Relaxed structures from a DFT study of the gas-phase ligand exchange MoOF4 + AlH3 → MoH(O)F3 + AlH2F

They can include metastable forms and fragments. Learned potentials proposed many of the starting structures.

The products' complex (1 Al, 4 F, 3 H, 1 Mo and 1 O atoms, singlet), relaxed in ωB97X-D3(BJ):
10
pbc="F F F"
Mo 0.999 -0.345 0.763
F 2.653 -0.038 0.018
F 0.279 1.105 1.685
F 0.364 1.096 -0.962
F -1.673 -0.468 -2.085
O 1.067 -1.596 1.816
Al -1.277 0.6 -0.89
H 0.605 -1.308 -0.538
H -2.32 1.545 -0.219
H -0.698 -0.591 0.412

The products' complex (1 Al, 4 F, 3 H, 1 Mo and 1 O atoms, singlet), relaxed in ωB97X-V:
10
pbc="F F F"
Mo 1.008 -0.353 0.772
F 2.65 -0.032 0.01
F 0.286 1.097 1.691
F 0.356 1.077 -0.951
F -1.693 -0.453 -2.099
O 1.094 -1.599 1.83
Al -1.296 0.617 -0.908
H 0.615 -1.327 -0.522
H -2.332 1.569 -0.236
H -0.688 -0.598 0.414

An intermediate (1 Al, 4 F, 3 H, 1 Mo and 1 O atoms, singlet), relaxed in ωB97X-D3(BJ):
10
pbc="F F F"
Mo 0.455 0.767 -0.865
F 2.171 0.485 -1.438
F -0.292 -0.572 -1.867
F 0.893 -1.046 0.457
F 0.922 1.592 0.703
O -0.162 2.057 -1.659
Al -0.671 -1.072 1.225
H -1.641 -2.166 0.644
H -0.677 -0.446 2.667
H -0.998 0.401 0.133

An intermediate (1 Al, 4 F, 3 H, 1 Mo and 1 O atoms, singlet), relaxed in ωB97X-V:
10
pbc="F F F"
Mo 0.455 0.776 -0.874
F 2.17 0.47 -1.433
F -0.296 -0.56 -1.875
F 0.877 -1.033 0.452
F 0.926 1.604 0.69
O -0.147 2.068 -1.676
Al -0.675 -1.09 1.244
H -1.645 -2.179 0.656
H -0.673 -0.465 2.687
H -0.993 0.409 0.128

The reactants' complex (1 Al, 4 F, 3 H, 1 Mo and 1 O atoms, singlet), relaxed in ωB97X-D3(BJ):
10
pbc="F F F"
Mo 0.605 0.427 -0.739
F 0.284 2.248 -0.671
F 1.828 0.391 -2.094
F 1.872 0.75 0.541
F -0.828 0.368 -1.876
O 0.353 -1.206 -0.203
Al -0.908 -1.005 1.165
H -0.231 -1.172 2.573
H -2.334 -1.451 0.68
H -0.643 0.65 0.624
